Relaxed structures: amorphous SiO2/HfO2 with an oxide layer of 75% Pa and 25% Sc

Each slab has the added oxide between SiO2 below and HfO2 above. Learned potentials melted, quenched and relaxed it. DFT then relaxed only its middle, for up to 12 steps.

A slab (Hf24O114Pa6Sc2Si24), relaxed in r2SCAN:
170
Lattice="10.5 0 0 0 10.5 0 0 0 30" pbc="T T F"
O 3.506 0.895 5.483
O 6.03 0.002 5.611
O 0.724 1.404 5.634
O 8.492 1.073 5.712
O 3.828 8.836 5.923
Si 4.524 10.298 6.147
Si 2.151 1.126 6.366
Si 9.848 1.529 6.491
O 7.426 4.479 6.54
O 1.508 7.546 6.484
Si 7.138 0.727 6.556
O 4.62 3.964 6.596
O 1.972 4.996 6.693
O 9.909 5.659 6.774
O 9.697 3.078 6.897
Si 2.565 8.672 6.967
O 6.497 2.115 7.127
O 1.912 10.171 7.088
Si 6.124 3.7 7.199
Si 8.919 4.444 7.246
Si 0.924 6.165 7.158
O 2.488 2.455 7.262
Si 3.104 3.962 7.263
O 7.571 10.186 7.74
O 4.598 0.019 7.785
O 9.974 0.565 7.804
O 3.237 8.404 8.441
Si 8.942 10.105 8.622
O 6.092 4.233 8.742
O 3.309 4.565 8.728
O 0.801 6.593 8.727
O 8.658 4.427 8.864
O 9.435 8.549 8.857
Si 4.135 9.627 9.069
Si 7.293 4.847 9.646
Si 0.014 7.681 9.607
O 6.975 6.446 9.688
O 5.356 8.7 9.709
O 3.523 0.15 10.119
O 9.276 0.077 10.187
Si 3.223 5.169 10.3
O 4.443 6.209 10.296
Si 5.685 7.229 10.339
O 0.855 8.851 10.381
O 9.857 6.726 10.719
O 1.96 6.062 10.874
O 7.399 4.162 11.108
Si 0.099 10.14 11.064
O 1.233 0.779 11.196
Si 2.795 0.408 11.546
O 3.303 4.039 11.487
O 7.574 1.536 11.635
Si 0.564 6.205 11.685
O 6.052 7.419 11.886
Si 7.713 3.03 12.204
O 0.131 4.78 12.183
O 3.458 1.657 12.337
O 2.96 9.64 12.509
O 10.129 9.769 12.598
Si 3.03 3.14 12.84
O 5.763 10.097 12.776
O 0.498 7.288 12.878
O 9.186 2.968 13.001
O 8.261 8.299 12.975
Si 7.023 7.189 13.141
Pa 7.552 0.281 13.382
O 1.476 3.055 13.411
Si 0.039 3.805 13.438
O 7.671 5.769 13.368
Si 9.88 8.33 13.408
O 6.785 2.991 13.55
O 3.865 3.567 14.166
Pa 4.241 9.59 14.249
O 6.097 7.756 14.381
Sc 8 4.462 14.873
O 10.106 4.462 14.854
O 8.749 10.447 14.863
O 9.935 8.121 14.997
O 2.834 8.472 15.046
O 6.063 0.631 15.188
Sc 5.59 2.773 15.228
O 3.264 0.765 15.281
O 1.808 5.836 15.302
O 5.892 4.962 15.483
O 0.729 0.245 16.072
O 8.335 5.968 16.127
Pa 2.949 4.555 16.242
O 7.495 2.978 16.272
Pa 6.238 6.761 16.411
Si 2.167 0.843 16.475
Hf 10.441 6.173 16.459
O 4.953 8.928 16.499
Hf 9.773 9.544 16.528
O 7.747 8.539 16.779
O 1.932 2.392 16.932
O 4.479 3.093 16.866
O 3.943 6.45 17.028
O 0.879 7.92 17
Hf 2.875 8.222 17.077
Hf 6.497 10.195 17.052
O 8.332 0.597 17.316
O 1.105 4.849 17.463
O 2.711 10.31 17.681
Pa 8.091 2.539 18.292
O 6.671 6.488 18.448
O 9.572 6.466 18.38
O 5.889 1.17 18.552
O 9.763 3.789 18.643
O 9.667 9.265 18.598
O 6.422 3.85 18.696
O 3.124 4.317 18.684
Hf 1.253 3.093 18.822
O 6.515 9.16 18.827
Hf 4.553 2.902 18.945
Hf 8.183 7.877 19.017
O 0.224 1.392 19.096
O 2.982 8.201 19.134
O 2.998 1.727 19.546
Hf 2.858 10.193 19.869
O 8.127 1.277 20.085
Hf 9.813 5.327 20.14
Hf 9.875 0.011 20.174
Hf 6.494 5.285 20.211
Pa 2.886 6.193 20.179
Hf 6.496 10.495 20.255
O 4.803 6.525 20.449
O 0.982 6.622 20.392
O 8.162 6.586 20.544
O 1.064 4.045 20.6
O 4.859 3.879 20.69
O 8.163 4.071 20.667
O 8.16 9.275 20.705
O 1.143 9.624 20.685
O 4.631 9.794 20.676
O 2.908 0.025 22.336
O 6.412 0.026 22.337
O 9.913 0.027 22.332
O 2.899 5.277 22.328
O 6.404 5.276 22.324
O 9.914 5.276 22.328
O 2.911 2.749 22.528
O 9.914 2.749 22.53
O 6.415 2.75 22.526
O 2.907 8 22.529
O 6.408 8 22.52
O 9.907 8.001 22.523
Hf 1.162 3.867 22.816
Hf 4.661 3.866 22.81
Hf 8.165 3.864 22.812
Hf 1.157 9.117 22.816
Hf 4.659 9.117 22.82
Hf 8.159 9.117 22.816
Hf 2.913 1.28 23.919
Hf 6.414 1.283 23.919
Hf 9.913 1.278 23.92
Hf 2.905 6.528 23.913
Hf 6.406 6.53 23.909
Hf 9.907 6.531 23.913
O 1.164 2.429 24.346
O 4.665 2.429 24.339
O 8.162 2.43 24.346
O 1.158 5.237 24.29
O 4.654 5.237 24.279
O 8.158 5.239 24.28
O 1.154 7.68 24.343
O 4.659 7.677 24.341
O 8.155 7.679 24.34
O 1.16 10.486 24.291
O 4.662 10.487 24.293
O 8.166 10.487 24.289

A slab (Hf24O114Pa6Sc2Si24), relaxed in r2SCAN:
170
Lattice="10.5 0 0 0 10.5 0 0 0 29" pbc="T T F"
O 4.682 3.587 5.117
O 3.889 1.062 5.201
O 7.399 4.626 5.229
O 5.248 6.187 5.194
O 4.439 8.883 5.291
O 0.279 1.008 5.633
O 2.062 2.992 5.553
Si 5.783 4.693 5.612
Si 3.622 2.554 5.84
O 9.86 3.636 5.805
O 8.658 9.953 5.89
O 9.553 6.292 5.963
Si 5.192 7.603 5.989
Si 4.602 10.347 5.998
Si 0.587 2.57 6.125
Si 8.778 4.847 6.129
O 6.201 0.14 6.166
O 6.732 8.081 6.266
O 0.325 8.695 6.4
Si 10.162 10.208 6.431
Si 7.301 9.563 6.668
Si 10.303 7.266 7.054
O 5.727 4.439 7.204
O 4.367 7.405 7.359
O 3.867 2.398 7.459
O 4.069 10.345 7.543
O 0.714 2.523 7.741
O 8.222 4.952 7.676
O 1.017 6.368 7.67
O 10.142 0.188 7.985
O 9.318 7.638 8.298
O 7.586 9.566 8.271
Si 6.739 4.906 8.362
Si 4.22 1.172 8.485
Si 10.347 1.604 8.752
O 8.862 2.248 8.758
Si 4.479 6.776 8.832
O 3.26 5.728 9.015
O 5.962 6.139 9.033
Si 1.661 6.066 9.178
O 5.565 1.451 9.291
Si 8.608 8.701 9.311
O 7.007 3.889 9.636
O 3.043 1.24 9.683
O 4.496 8.057 9.806
O 0.9 4.843 9.915
Si 8.206 2.864 10.086
O 0.378 1.455 10.173
O 1.691 7.314 10.229
O 9.795 9.421 10.198
O 7.729 7.922 10.431
Si 1.871 1.449 10.778
Si 5.916 1.237 10.885
O 7.498 1.657 10.919
O 9.407 3.51 10.963
O 5.412 10.221 11.147
Si 4.752 8.75 11.24
Si 0.439 4.017 11.252
O 1.685 2.902 11.522
O 1.58 0.089 11.597
Si 0.125 9.766 11.571
O 7.055 5.674 11.831
Si 7.218 7.257 11.842
Si 2.036 7.712 11.786
O 3.297 8.729 11.93
O 5.264 2.191 12.03
O 5.735 7.88 12.158
O 0.645 8.395 12.284
O 9.604 0.056 12.481
Sc 5.989 4.175 12.488
O 0.296 4.863 12.608
O 2.384 6.518 12.806
O 8.12 7.751 13.115
O 7.244 0.251 13.544
Si 8.811 0.37 13.834
O 7.098 3.217 13.815
O 4.79 4.582 13.94
Sc 5.905 1.482 14.098
O 2.255 3.705 14.241
O 9.369 1.836 14.31
Pa 1.301 5.553 14.368
O 1.263 0.125 14.507
O 4.541 0.187 14.793
O 8.412 5.56 14.913
O 9.192 9.678 14.954
Pa 1.114 2.17 15.064
O 5.893 7.019 15.154
O 0.025 7.303 15.209
Pa 8.112 7.569 15.203
O 0.067 4.017 15.478
Pa 8.178 3.537 15.601
O 2.594 8.674 15.639
Hf 4.917 5.336 15.684
Pa 4.703 8.883 15.695
O 2.928 5.994 15.86
Pa 0.691 9.267 15.907
O 6.869 1.644 15.974
O 6.647 9.344 16.223
O 6.46 4.295 16.367
O 10.369 1.195 16.557
O 2.533 1.839 16.636
O 8.632 7.432 17.342
O 4.492 7.538 17.538
Hf 6.612 0.591 17.638
O 8.833 4.606 17.702
O 4.271 4.749 17.697
O 4.676 10.063 17.738
O 1.153 7.58 17.763
O 1.228 5.005 17.935
Hf 2.922 6.279 18.019
O 8.401 10.015 17.971
O 1.289 10.249 18.035
Hf 3.236 0.968 18.246
Hf 10.042 6.239 18.171
Hf 9.826 0.879 18.41
O 5.123 1.959 18.428
O 7.989 1.982 18.442
Hf 4.702 3.706 19.324
O 10.272 2.517 19.441
Hf 8.376 3.691 19.392
Hf 8.134 8.636 19.447
Hf 4.839 8.656 19.383
O 2.84 2.502 19.452
Hf 1.316 3.787 19.517
O 6.5 7.564 19.509
Hf 1.29 8.804 19.489
O 3.002 7.639 19.605
O 9.947 7.624 19.656
O 6.534 4.437 19.81
O 6.487 10.118 19.775
O 3.035 5.016 19.902
O 10.005 5.012 19.936
O 3.057 10.168 19.906
O 10.088 10.14 19.982
O 1.276 3.744 21.565
O 4.774 3.743 21.564
O 8.27 3.745 21.567
O 1.285 8.994 21.561
O 4.786 8.993 21.566
O 8.281 8.996 21.562
O 1.278 1.023 21.755
O 4.779 1.022 21.762
O 8.278 1.026 21.758
O 1.279 6.272 21.759
O 4.781 6.273 21.761
O 8.28 6.273 21.76
Hf 3.029 5.16 22.046
Hf 6.528 5.158 22.049
Hf 10.028 5.159 22.047
Hf 3.028 10.409 22.045
Hf 6.529 10.409 22.048
Hf 10.028 10.411 22.04
Hf 1.276 2.495 23.148
Hf 1.282 7.747 23.147
Hf 8.282 7.746 23.148
Hf 4.775 2.497 23.15
Hf 8.275 2.495 23.151
Hf 4.783 7.746 23.151
O 3.024 3.794 23.522
O 6.519 3.791 23.525
O 10.021 3.791 23.521
O 3.033 9.045 23.522
O 6.534 9.042 23.524
O 10.031 9.042 23.514
O 6.527 1.348 23.576
O 10.028 1.348 23.572
O 3.023 1.351 23.57
O 3.031 6.603 23.57
O 6.533 6.599 23.576
O 10.032 6.6 23.575

A slab (Hf24O114Pa6Sc2Si24), relaxed in r2SCAN:
170
Lattice="10.5 0 0 0 10.5 0 0 0 30" pbc="T T F"
O 6.951 3.549 5.41
O 6.337 0.711 5.48
O 8.089 6.135 5.736
O 4.456 2.57 5.781
O 9.718 8.455 5.793
Si 6.037 2.273 5.921
O 1.895 8.942 5.944
O 7.079 8.586 5.962
O 0.237 0.528 6.087
Si 8.378 7.651 6.328
O 2.039 2.406 6.417
Si 7.242 4.876 6.382
Si 0.393 9.435 6.386
Si 6.135 9.835 6.401
O 3.613 6.975 6.471
O 4.548 9.423 6.451
O 5.799 5.492 6.776
Si 3.227 8.515 6.799
O 9.952 2.892 6.908
Si 0.662 1.818 6.993
Si 3.451 2.865 7.036
O 3.433 4.455 7.318
Si 4.321 5.8 7.342
O 6.229 2.314 7.519
O 8.01 4.345 7.727
O 8.595 7.397 7.915
O 6.647 10.227 7.899
O 0.296 9.447 7.999
Si 8.977 3.139 8.191
O 2.76 8.645 8.373
Si 6.831 1.205 8.52
O 3.767 2.085 8.454
O 0.946 1.65 8.604
O 8.358 1.677 8.622
O 4.397 6.359 8.838
Si 1.286 8.733 9.06
O 0.512 7.299 9.237
Si 9.332 7.387 9.335
O 9.862 3.516 9.51
O 6.053 1.489 9.875
Si 4.416 1.577 9.903
Si 0.417 2.331 9.998
O 2.228 5.87 10.237
O 9.133 6.042 10.216
O 8.817 8.633 10.192
Si 3.732 6.447 10.317
O 4.141 10.493 10.303
O 1.2 9.434 10.499
O 3.868 8.01 10.667
O 10.216 1.135 10.825
O 1.322 3.228 10.986
O 3.949 2.51 11.071
Pa 0.407 5.394 11.273
Si 4.599 9.288 11.277
Si 0.413 10.388 11.57
O 4.352 5.761 11.662
O 6.129 8.979 11.823
Sc 8.268 8.36 12.018
O 1.73 0.513 12.333
Sc 2.778 2.618 12.601
O 9.405 4.637 12.617
O 9.903 9.709 12.617
O 10.1 7.206 12.73
O 1.847 5.555 12.827
O 7.337 6.607 12.766
O 3.919 9.441 12.781
Si 3.499 5.5 13.048
Si 8.13 5.347 13.402
Si 2.682 10.289 13.448
O 3.775 4.025 13.565
O 0.983 2.87 13.674
O 7.016 4.181 13.685
O 3.394 1.125 14.001
O 3.819 6.709 14.124
Pa 5.8 8.184 14.084
O 1.76 9.208 14.213
O 7.853 8.674 14.258
Pa 10.38 8.225 14.553
O 6.006 1.984 14.821
O 8.813 5.759 14.848
Si 7.126 3.108 14.895
O 8.729 2.715 15.098
Pa 0.258 3.88 15.131
O 5.196 9.683 15.3
O 5.907 6.436 15.377
Hf 4.497 1.039 15.811
O 1.03 6.754 15.794
O 2.345 4.446 15.944
O 10.402 9.938 16.187
O 2.506 0.522 16.324
O 7.087 3.864 16.394
Pa 3.291 6.122 16.418
O 0.235 2.027 16.553
O 9.305 7.66 16.591
Si 0.987 0.574 16.788
Pa 7.306 6.043 16.814
O 9.94 4.501 17.016
O 7.864 0.884 17.081
O 3.886 7.86 17.108
O 6.863 8.238 17.234
Hf 8.465 9.522 17.216
Hf 8.66 2.607 17.356
O 4.942 1.872 17.477
Hf 10.485 6.37 17.648
O 5.559 5.997 18.143
O 1.944 6.119 18.227
O 0.921 0.361 18.438
O 8.495 6.03 18.504
Hf 5.351 8.229 18.644
O 1.832 2.867 18.91
O 7.359 3.057 18.863
O 5.718 10.06 18.933
O 9.078 9.617 18.97
O 9.727 2.208 19.235
Hf 5.768 1.488 19.273
Si 0.801 1.731 19.343
O 0 7.217 19.504
O 4.274 4.252 19.779
O 3.907 7.234 19.941
O 6.639 7.401 20.101
Hf 1.991 6.631 20.201
O 4.183 1.554 20.348
Hf 5.334 5.779 20.276
Hf 2.957 3.042 20.532
Hf 10.278 9.313 20.538
Hf 8.366 3.111 20.612
Hf 8.603 6.458 20.569
O 9.512 4.731 20.674
O 1.206 1.288 20.852
O 7.096 1.495 20.921
O 1.869 4.835 20.993
O 6.995 4.813 20.952
O 1.542 8.437 20.981
O 8.959 8.266 21.353
O 0.063 3.019 22.574
O 5.312 3.02 22.58
O 0.063 6.52 22.575
O 5.312 6.519 22.581
O 0.064 10.019 22.576
O 5.313 10.019 22.58
O 2.59 3.014 22.776
O 7.838 3.015 22.776
O 2.59 6.515 22.774
O 7.839 6.516 22.775
O 2.591 10.015 22.772
O 7.841 10.014 22.776
Hf 1.478 1.264 23.059
Hf 6.728 1.264 23.065
Hf 1.478 4.765 23.059
Hf 6.726 4.765 23.064
Hf 1.478 8.265 23.058
Hf 6.727 8.265 23.064
Hf 4.063 3.013 24.165
Hf 9.315 3.014 24.16
Hf 4.062 6.514 24.164
Hf 9.314 6.514 24.161
Hf 4.063 10.013 24.163
Hf 9.315 10.013 24.162
O 0.11 1.268 24.532
O 5.359 1.266 24.537
O 0.11 4.766 24.531
O 5.359 4.766 24.538
O 0.111 8.267 24.533
O 5.358 8.267 24.538
O 2.918 1.264 24.587
O 8.17 1.264 24.588
O 2.918 4.765 24.586
O 8.17 4.765 24.586
O 2.917 8.264 24.586
O 8.169 8.264 24.589

A slab (Hf24O114Pa6Sc2Si24), relaxed in r2SCAN:
170
Lattice="10.5 0 0 0 10.5 0 0 0 30" pbc="T T F"
O 7.549 8.555 5.405
O 10.416 8.448 5.541
O 9.002 6.321 5.586
O 5.518 10.246 5.749
O 6.22 2.295 5.936
Si 8.935 7.883 5.946
O 3.552 1.296 6.046
O 8.865 1.651 6.129
O 2.024 6.709 6.198
O 2.268 9.375 6.158
O 0.997 1.225 6.274
O 0.493 4.634 6.344
Si 5.123 1.172 6.426
O 8.237 4.099 6.396
Si 1.264 8.144 6.445
Si 6.49 9.203 6.483
Si 7.66 2.62 6.648
Si 9.44 5.14 6.614
Si 2.34 0.419 6.68
Si 10.136 1.412 7.099
Si 1.809 5.321 7.065
O 5.609 8.139 7.339
O 3.163 4.462 7.367
O 7.305 10.165 7.532
O 8.773 8.165 7.554
O 9.89 0.076 7.978
O 0.75 8.021 7.994
O 5.156 1.197 8.064
O 10.246 2.674 8.128
O 9.471 5.821 8.092
O 2.434 0.303 8.29
O 7.465 2.416 8.252
Si 8.641 9.618 8.256
O 1.423 5.681 8.618
O 5.323 3.706 8.764
Si 4.047 4.688 8.759
O 4.529 6.225 8.77
Si 0.167 6.698 8.79
Si 5.025 7.752 8.815
Si 6.013 2.256 8.961
O 3.753 8.69 9.231
Si 3.026 10.061 9.607
Si 10.221 2.6 9.839
O 8.342 9.482 9.826
O 6.207 7.881 9.886
O 3.29 4.485 10.144
O 10.432 1.055 10.315
O 10.245 7.103 10.268
O 0.916 3.526 10.412
O 4.12 0.372 10.463
O 6.252 1.782 10.466
O 1.806 9.764 10.606
O 8.878 3.072 10.674
Si 7.213 8.763 10.755
Si 2.262 3.921 11.23
Si 5.449 0.658 11.308
Si 0.587 0.004 11.351
Si 9.682 7.709 11.646
O 6.377 9.868 11.57
O 8.059 7.767 11.699
O 2.921 2.525 11.761
O 10.216 9.231 11.923
Si 8.676 3.099 12.314
O 2.167 4.883 12.532
O 0.98 0.816 12.68
O 5.059 1.286 12.731
O 7.306 3.829 12.863
O 9.986 3.863 12.928
O 10.195 6.863 12.897
O 8.889 1.705 13.131
Si 3.842 2.293 13.06
O 4.461 3.738 13.535
O 2.948 1.682 14.252
Pa 0.253 1.909 14.306
Sc 10.11 5.298 14.284
O 2.238 9.261 14.31
Hf 2.799 4.947 14.466
Pa 0.455 8.318 14.626
Pa 6.373 4.179 14.78
O 1.306 6.359 14.921
O 4.05 6.41 14.915
O 9.911 10.209 14.893
O 1.052 3.819 14.957
O 5.28 0.073 15.243
O 8.487 4.446 15.26
O 9.186 7.254 15.335
Hf 3.196 0.047 15.531
O 4.071 3.988 15.978
O 6.404 5.94 15.991
O 1.452 0.85 16.172
O 6.839 2.697 16.226
O 9.617 2.001 16.304
O 6.382 8.574 16.561
Hf 4.576 7.054 16.706
O 0.543 8.734 16.846
O 3.545 8.809 16.777
Hf 10.169 0.072 16.896
Pa 6.235 0.417 16.93
O 4.069 1.438 16.976
Pa 7.881 7.281 17.098
Hf 8.72 3.593 17.186
Si 3.815 3.033 17.261
O 2.244 3.273 17.727
O 8.896 5.639 17.674
O 8.379 10.22 17.822
O 2.984 6.313 17.857
Sc 2.066 8.211 18.221
O 5.923 6.741 18.381
O 4.798 3.446 18.462
O 10.425 3.579 18.699
O 0.366 0.346 18.805
O 7.824 3.257 18.835
O 5.651 10.451 18.758
Hf 1.573 5.029 18.855
O 0.685 6.852 19.028
Hf 1.431 1.996 19.307
O 8.154 7.888 19.537
O 2.958 9.2 19.618
O 3.149 1.454 19.973
O 2.519 4.013 20.178
Pa 9.121 10.334 20.223
Hf 6.402 6.752 20.269
Hf 4.441 3.295 20.403
Hf 9.053 3.542 20.39
Hf 9.68 6.798 20.39
Hf 4.402 10.271 20.36
O 8.104 5.441 20.521
O 8.212 1.474 20.553
O 0.134 5.023 20.81
O 0.177 1.851 20.857
O 5.418 5.077 20.866
O 5.622 8.57 20.892
O 10.355 8.733 20.85
O 5.423 1.627 20.962
O 4.167 3.379 22.538
O 9.419 3.382 22.528
O 4.168 6.876 22.537
O 9.42 6.875 22.527
O 4.172 10.376 22.536
O 9.423 10.374 22.527
O 1.447 3.37 22.729
O 6.694 3.375 22.733
O 1.447 6.87 22.732
O 6.696 6.873 22.733
O 1.45 10.371 22.726
O 6.697 10.373 22.728
Hf 0.337 1.62 23.012
Hf 5.584 1.623 23.021
Hf 0.334 5.121 23.014
Hf 5.582 5.125 23.023
Hf 0.337 8.62 23.012
Hf 5.585 8.624 23.021
Hf 2.918 3.369 24.122
Hf 8.172 3.374 24.115
Hf 2.919 6.87 24.122
Hf 8.173 6.872 24.116
Hf 2.919 10.37 24.119
Hf 8.173 10.372 24.113
O 1.773 1.618 24.543
O 4.215 1.623 24.493
O 7.028 1.623 24.543
O 9.467 1.626 24.481
O 1.772 5.118 24.544
O 4.213 5.125 24.496
O 7.025 5.123 24.546
O 9.465 5.126 24.489
O 1.773 8.622 24.543
O 4.215 8.622 24.492
O 7.027 8.625 24.544
O 9.467 8.622 24.484

A slab (Hf24O114Pa6Sc2Si24), relaxed in r2SCAN:
170
Lattice="10.5 0 0 0 10.5 0 0 0 29" pbc="T T F"
O 5.884 4.93 5.11
O 6.747 2.186 5.197
O 7.482 9.965 5.263
O 4.007 6.961 5.395
O 6.456 7.503 5.408
O 4.28 2.982 5.559
O 2.08 8.963 5.603
O 2.395 1.121 5.678
O 1.597 6.34 5.732
Si 5.82 3.424 5.766
O 1.711 3.65 5.763
Si 5.43 6.338 5.838
Si 7.099 0.85 6.063
Si 2.645 7.499 6.084
O 8.898 7.745 6.121
Si 7.484 8.54 6.074
Si 2.865 2.581 6.199
O 9.919 5.189 6.182
Si 1.023 4.974 6.374
Si 1.762 10.338 6.433
O 0.201 0.15 6.763
O 5.765 0.5 6.963
Si 9.241 6.435 7.011
O 8.332 1.097 7.083
O 6.34 3.605 7.307
O 5.428 6.012 7.453
O 7.07 8.876 7.622
O 7.943 5.783 7.703
O 2.886 7.628 7.689
O 3.097 2.569 7.799
Si 9.657 0.679 7.893
O 2.472 10.2 7.877
O 1.308 4.886 7.976
Si 6.574 5.019 8.09
O 10.321 6.966 8.133
Si 6.027 9.979 8.213
Si 3.154 8.936 8.611
O 10.076 2.051 8.687
O 4.735 9.194 8.741
Si 0.597 5.755 9.105
O 9.478 10.254 9.249
Si 3.188 2.94 9.333
O 6.493 0.443 9.454
O 3.74 4.456 9.461
O 6.598 4.901 9.669
O 4.32 1.957 9.897
O 10.28 4.514 9.919
O 1.745 2.743 10.047
Si 0.13 2.853 9.964
O 1.847 6.187 10.035
O 2.349 8.775 10.03
Si 5.715 1.438 10.485
Si 3.241 5.522 10.573
O 4.357 6.727 10.742
Si 9.618 0.235 10.831
O 6.657 2.687 10.964
O 9.888 1.854 11.064
Si 6.874 4.288 11.139
Si 1.308 8.574 11.264
O 0.152 7.424 11.35
O 0.489 10.01 11.436
O 8.301 4.729 11.733
O 5.242 0.581 11.772
O 8.406 10.188 11.755
O 3.001 4.724 11.937
O 5.844 5.113 12.129
Si 5.302 6.702 12.083
O 6.4 7.84 12.347
O 1.745 1.565 12.67
Pa 9.895 5.764 12.704
O 2.139 8.618 12.707
O 0.452 3.938 12.758
Si 5.033 1.167 13.262
O 4.255 6.561 13.314
O 5.117 2.736 13.424
Si 1.376 2.887 13.549
Sc 4.061 4.419 13.578
Pa 7.769 9.179 13.571
O 8.793 7.351 13.869
Pa 1.261 10.447 13.89
O 6.246 0.344 14.065
O 3.723 0.517 14.059
O 0.822 6.627 14.12
O 9.813 9.89 14.148
O 2.572 3.471 14.394
Hf 2.79 7.396 14.42
O 0.456 2.083 14.711
O 9.183 4.908 14.669
O 4.457 8.389 15.044
O 1.936 9.075 15.446
O 3.126 5.761 15.534
Sc 9.915 6.667 15.702
O 7.206 8.959 15.688
Hf 9.767 3.354 15.831
Pa 4.894 10.135 15.81
O 8.313 2.022 15.917
O 0.438 5.12 16.407
O 5.571 1.127 17.178
O 3.191 0.122 17.418
Pa 2.284 5.308 17.416
O 8.594 6.834 17.356
O 0.634 7.42 17.429
O 0.596 2.984 17.522
Hf 7.355 2.024 17.624
O 3.268 3.355 17.632
O 8.695 3.868 17.572
O 5.29 9.133 17.63
O 0.67 0.096 17.726
O 6.115 3.715 17.691
O 3.206 7.304 17.667
Hf 7.278 8.518 17.705
O 6.082 6.822 17.82
Hf 2.025 8.925 17.928
O 7.965 10.497 17.886
Hf 2.111 1.728 18.119
Hf 7.33 5.29 18.213
O 3.748 5.357 19.143
Hf 10.044 6.995 19.146
Pa 9.662 0.038 19.209
Hf 4.857 0.095 19.157
Hf 4.744 3.507 19.201
Hf 10.038 3.617 19.206
Hf 4.639 7.307 19.182
O 8.751 8.55 19.25
O 8.765 1.99 19.254
O 0.923 5.276 19.431
O 3.573 1.719 19.512
O 3.461 9.023 19.48
O 6.13 1.78 19.648
O 8.872 5.355 19.572
O 0.803 8.748 19.639
O 0.838 1.841 19.735
O 6.16 8.828 19.736
O 6.165 5.144 19.797
O 4.993 0.052 21.339
O 10.242 0.055 21.337
O 4.989 3.542 21.341
O 10.238 3.542 21.347
O 4.991 7.043 21.334
O 10.24 7.041 21.336
O 2.266 0.045 21.528
O 7.516 0.049 21.535
O 2.263 3.541 21.541
O 7.514 3.546 21.544
O 2.262 7.039 21.525
O 7.513 7.047 21.532
Hf 1.146 1.792 21.827
Hf 6.398 1.796 21.829
Hf 1.146 5.29 21.826
Hf 6.398 5.295 21.823
Hf 1.15 8.793 21.814
Hf 6.401 8.797 21.822
Hf 3.732 0.042 22.918
Hf 8.986 0.046 22.922
Hf 3.733 3.54 22.924
Hf 8.982 3.545 22.93
Hf 3.731 7.04 22.913
Hf 8.982 7.045 22.919
O 5.022 1.794 23.298
O 10.274 1.792 23.301
O 2.584 5.295 23.35
O 5.022 5.294 23.29
O 10.273 5.297 23.298
O 2.583 8.79 23.339
O 5.022 8.793 23.286
O 10.274 8.797 23.281
O 2.583 1.788 23.353
O 7.834 1.795 23.357
O 7.832 5.3 23.352
O 7.835 8.796 23.35
